Relaxed surfaces of CuRh2Ga4 (R-3m)

Miller indices refer to the conventional cell with roughly a = 4.2 Å, c = 20.6 Å. A slab's termination, or an adsorbate's site, needn't be the most stable one. Unless it was free, the lattice is the bulk crystal's, which may come from another functional.

A (01-15) slab (4 Cu, 16 Ga and 8 Rh atoms), relaxed in r2SCAN:
28
Lattice="4.2173 0 0 2.1087 9.0161 0 0 0 24.2602" pbc="T T F"
Ga 4.213 6.053 7.545
Ga 4.214 8.834 7.544
Rh 2.105 7.398 7.599
Ga 4.214 3.253 8.108
Cu 2.105 4.741 8.112
Rh 2.104 2.071 8.816
Ga 4.213 0.485 8.974
Ga 2.108 6.749 9.949
Rh 4.215 5.14 10.064
Ga 2.106 3.976 10.548
Cu 4.216 2.393 10.749
Ga 2.107 0.8 10.923
Rh 2.107 8.701 11.608
Ga 4.216 7.037 11.711
Ga 4.218 4.368 12.549
Rh 2.111 2.704 12.652
Ga 4.219 1.59 13.338
Cu 4.219 9.012 13.511
Ga 2.111 7.429 13.712
Rh 4.22 6.266 14.196
Ga 2.109 4.657 14.312
Ga 2.113 1.905 15.286
Rh 4.222 0.318 15.444
Cu 2.112 6.665 16.148
Ga 4.221 8.153 16.152
Ga 4.221 2.572 16.717
Rh 2.113 4.008 16.661
Ga 4.221 5.353 16.715

A (01-12) slab (8 Cu, 32 Ga and 16 Rh atoms), relaxed in r2SCAN:
56
Lattice="7.0827 0 0 0 8.4347 0 0 0 28.0588" pbc="T T F"
Cu 2.175 0 7.531
Ga 0.875 2.13 7.832
Ga 0.875 6.305 7.832
Ga 4.624 0 8.076
Ga 4.627 4.217 8.246
Rh 6.998 0 8.909
Rh 3.256 2.073 8.893
Rh 7.052 4.217 8.927
Rh 3.256 6.361 8.893
Ga 5.649 2.083 9.615
Ga 5.649 6.352 9.615
Ga 2.361 4.217 9.692
Ga 2.363 0 9.961
Cu 0.98 2.117 10.597
Cu 0.98 6.318 10.597
Ga 6.669 0 11.328
Ga 6.627 4.217 11.338
Ga 3.51 2.139 11.446
Ga 3.51 6.295 11.446
Rh 1.997 4.217 12.187
Rh 1.994 0 12.371
Rh 5.867 2.098 12.41
Rh 5.867 6.336 12.41
Ga 4.384 0 13.114
Ga 4.365 4.217 13.078
Ga 1.222 2.141 13.241
Ga 1.222 6.294 13.241
Cu 6.851 0 14.038
Cu 6.864 4.217 14.021
Ga 5.41 2.077 14.818
Ga 5.41 6.358 14.818
Ga 2.248 4.217 14.945
Ga 2.267 0 14.981
Rh 0.765 2.119 15.648
Rh 0.765 6.316 15.648
Rh 4.638 4.217 15.688
Rh 4.635 0 15.872
Ga 3.122 2.078 16.613
Ga 3.122 6.357 16.613
Ga 0.005 0 16.721
Ga 7.045 4.217 16.73
Cu 5.652 2.1 17.462
Cu 5.652 6.334 17.462
Ga 4.269 4.217 18.098
Ga 4.27 0 18.367
Ga 0.982 2.135 18.444
Ga 0.982 6.3 18.444
Rh 6.663 0 19.131
Rh 6.716 4.217 19.15
Rh 3.376 2.144 19.166
Rh 3.376 6.291 19.166
Ga 2.005 0 19.813
Ga 2.008 4.217 19.983
Ga 5.757 2.087 20.226
Ga 5.757 6.347 20.226
Cu 4.456 4.217 20.528

A (0001) slab (2 Cu, 8 Ga and 4 Rh atoms), relaxed in r2SCAN:
14
Lattice="4.2173 0 0 -2.1087 3.6523 0 0 0 26.2506" pbc="T T F"
Ga 0 0 7.368
Rh 2.109 1.217 8.318
Ga 0 2.435 8.622
Cu 0 0 9.897
Ga 2.109 1.217 10.864
Rh 0 2.435 11.311
Ga 0 0 12.439
Ga 0 2.435 13.811
Rh 0 0 14.94
Ga 2.109 1.217 15.387
Cu 0 2.435 16.354
Ga 0 0 17.628
Rh 2.109 1.217 17.933
Ga 0 2.435 18.882

A (11-20) slab (5 Cu, 20 Ga and 10 Rh atoms), relaxed in r2SCAN:
35
Lattice="7.0827 0 0 -2.5112 6.8594 0 0 0 22.7747" pbc="T T F"
Ga 2.169 0.827 7.057
Ga -0.168 2.606 7.14
Ga 4.739 4.253 7.14
Ga 2.403 6.032 7.057
Rh 4.56 1.657 7.248
Cu 2.286 3.43 7.234
Rh 0.012 5.202 7.248
Ga 6.01 0.904 9.19
Ga -1.439 5.955 9.19
Cu 3.541 0 9.307
Rh 1.311 1.732 9.35
Ga 3.71 2.68 9.271
Ga 0.862 4.18 9.271
Rh 3.26 5.128 9.35
Ga 2.108 0.688 11.387
Rh 4.496 1.726 11.387
Ga -0.202 2.475 11.387
Cu 2.286 3.43 11.387
Ga 4.774 4.385 11.387
Rh 0.075 5.133 11.387
Ga 2.464 6.171 11.387
Rh 1.311 1.732 13.425
Rh 3.26 5.128 13.425
Cu 3.541 0 13.467
Ga 3.71 2.68 13.504
Ga 0.862 4.18 13.504
Ga 6.01 0.904 13.585
Ga -1.439 5.955 13.585
Rh 4.56 1.657 15.527
Cu 2.286 3.43 15.54
Rh 0.012 5.202 15.527
Ga -0.168 2.606 15.635
Ga 4.739 4.253 15.635
Ga 2.169 0.827 15.717
Ga 2.403 6.032 15.717
